Relaxed point defects in Pt2Si3 (P63/mmc)

Each is one defect in a periodic cell, named by the atoms that it adds and removes. Nearby atoms may have rearranged, and its site needn't be the most stable one. Unless it was free, the lattice is the bulk crystal's, which may come from another functional.

Co in place of one Pt atom (CoPt27Si42), relaxed in r2SCAN:
70
Lattice="-9.7744 3.3859 0 1.9549 -10.1578 0 0 0 12.011" pbc="T T T"
Si 0.207 -9.015 0.829
Si -1.874 -5.704 0.768
Si -5.881 -5.613 0.84
Si -7.742 -2.427 0.832
Si -3.831 -2.283 0.801
Si 0.071 -2.301 0.793
Si -5.791 1.077 0.796
Pt -1.815 -7.998 1.646
Co -7.712 -4.571 1.634
Pt 0.12 -4.589 1.643
Pt -3.792 -4.589 1.656
Pt -5.803 -1.225 1.676
Pt -1.852 -1.153 1.673
Pt -7.721 2.223 1.667
Si 0.191 -6.883 2.621
Si -7.766 -6.65 2.774
Si -5.934 -3.503 2.76
Si -3.908 -6.764 2.983
Si -1.978 -3.37 3.032
Si -7.844 0.012 3.021
Si -3.932 0.006 3.034
Pt -7.946 -4.445 4.261
Pt -2.118 -7.844 4.36
Pt -4.085 -4.416 4.351
Pt -0.114 -4.427 4.359
Pt -2.071 -1.09 4.384
Pt -5.958 -1.009 4.384
Pt -7.954 2.331 4.372
Si -0.084 -8.98 5.213
Si -5.974 -5.592 5.237
Si -2.056 -5.585 5.208
Si -7.891 -2.216 5.214
Si -4.001 -2.208 5.259
Si -0.084 -2.212 5.253
Si -5.969 1.197 5.263
Si -7.803 -4.545 6.727
Si -1.909 -7.935 6.768
Si -3.89 -4.566 6.769
Si 0.038 -4.568 6.766
Si -5.831 -1.163 6.798
Si -1.929 -1.168 6.797
Si -7.807 2.224 6.799
Pt -1.886 -5.711 7.646
Pt 0.061 -9.086 7.66
Pt -5.826 -5.701 7.67
Pt -7.758 -2.323 7.658
Pt -3.857 -2.34 7.678
Pt 0.05 -2.338 7.671
Pt -5.795 1.085 7.667
Si -3.902 -6.77 9.002
Si 0.016 -6.766 9.033
Si -5.853 -3.379 9.047
Si -1.946 -3.38 9.045
Si -7.807 -0.016 9.014
Si -3.883 0.011 8.996
Si -7.804 -6.757 9.051
Pt 0.003 -8.952 10.387
Pt -5.891 -5.568 10.391
Pt -2.007 -5.584 10.358
Pt -7.849 -2.232 10.388
Pt -3.934 -2.152 10.389
Pt -0.029 -2.191 10.382
Pt -5.925 1.185 10.377
Si -1.97 -7.881 11.243
Si -0.012 -4.481 11.238
Si -3.925 -4.455 11.256
Si -5.903 -1.091 11.272
Si -1.96 -1.062 11.269
Si -7.835 2.319 11.272
Si -7.8 -4.496 11.39

Co in place of one Si atom (CoPt28Si41, net moment 2.3 μB), relaxed in r2SCAN:
70
Lattice="-9.7744 3.3859 0 1.9549 -10.1578 0 0 0 12.011" pbc="T T T"
Si 0.018 -9.037 0.806
Si -5.888 -5.657 0.817
Si -1.954 -5.641 0.776
Si -3.922 -2.27 0.762
Si -7.82 -2.231 0.761
Si 0.002 -2.236 0.806
Si -5.839 1.118 0.76
Pt -1.954 -7.897 1.649
Pt -7.823 -4.459 1.634
Pt -3.908 -4.514 1.649
Pt 0 -4.513 1.649
Pt -1.991 -1.15 1.632
Pt -5.858 -1.131 1.645
Pt -7.771 2.227 1.634
Co -7.805 -6.764 3.005
Si -3.934 -6.771 3.004
Si 0.013 -6.783 3.004
Si -5.872 -3.406 3.004
Si -1.941 -3.363 3.005
Si -7.822 0.011 3.003
Si -3.885 0.006 3.004
Pt -1.955 -7.897 4.359
Pt -7.824 -4.46 4.375
Pt -3.91 -4.515 4.358
Pt 0 -4.513 4.359
Pt -1.991 -1.151 4.378
Pt -5.858 -1.133 4.363
Pt -7.771 2.226 4.375
Si 0.017 -9.037 5.202
Si -5.889 -5.658 5.19
Si -1.954 -5.641 5.231
Si -3.922 -2.272 5.246
Si -7.82 -2.232 5.248
Si 0.002 -2.236 5.204
Si -5.839 1.116 5.247
Si -1.936 -7.896 6.776
Si -7.817 -4.494 6.779
Si -3.917 -4.528 6.775
Si -0.004 -4.497 6.777
Si -5.858 -1.129 6.787
Si -1.96 -1.132 6.785
Si -7.799 2.252 6.78
Pt 0.015 -9.029 7.648
Pt -5.873 -5.648 7.646
Pt 0.007 -2.241 7.649
Pt -1.952 -5.639 7.653
Pt -3.911 -2.271 7.66
Pt -7.823 -2.237 7.661
Pt -5.84 1.129 7.66
Si -7.816 -6.768 9.011
Si -3.911 -6.773 9.008
Si 0.008 -6.77 9.009
Si -5.881 -3.393 9.01
Si -1.95 -3.379 9.009
Si -7.81 0.028 9.01
Si -3.886 -0.012 9.009
Pt 0.015 -9.029 10.371
Pt -5.872 -5.647 10.373
Pt -1.951 -5.639 10.365
Pt -3.911 -2.268 10.359
Pt -7.822 -2.238 10.358
Pt 0.006 -2.242 10.371
Pt -5.842 1.13 10.358
Si -1.936 -7.896 11.242
Si -7.817 -4.494 11.24
Si -3.917 -4.526 11.243
Si -0.003 -4.498 11.242
Si -5.859 -1.127 11.232
Si -1.959 -1.132 11.235
Si -7.8 2.253 11.24
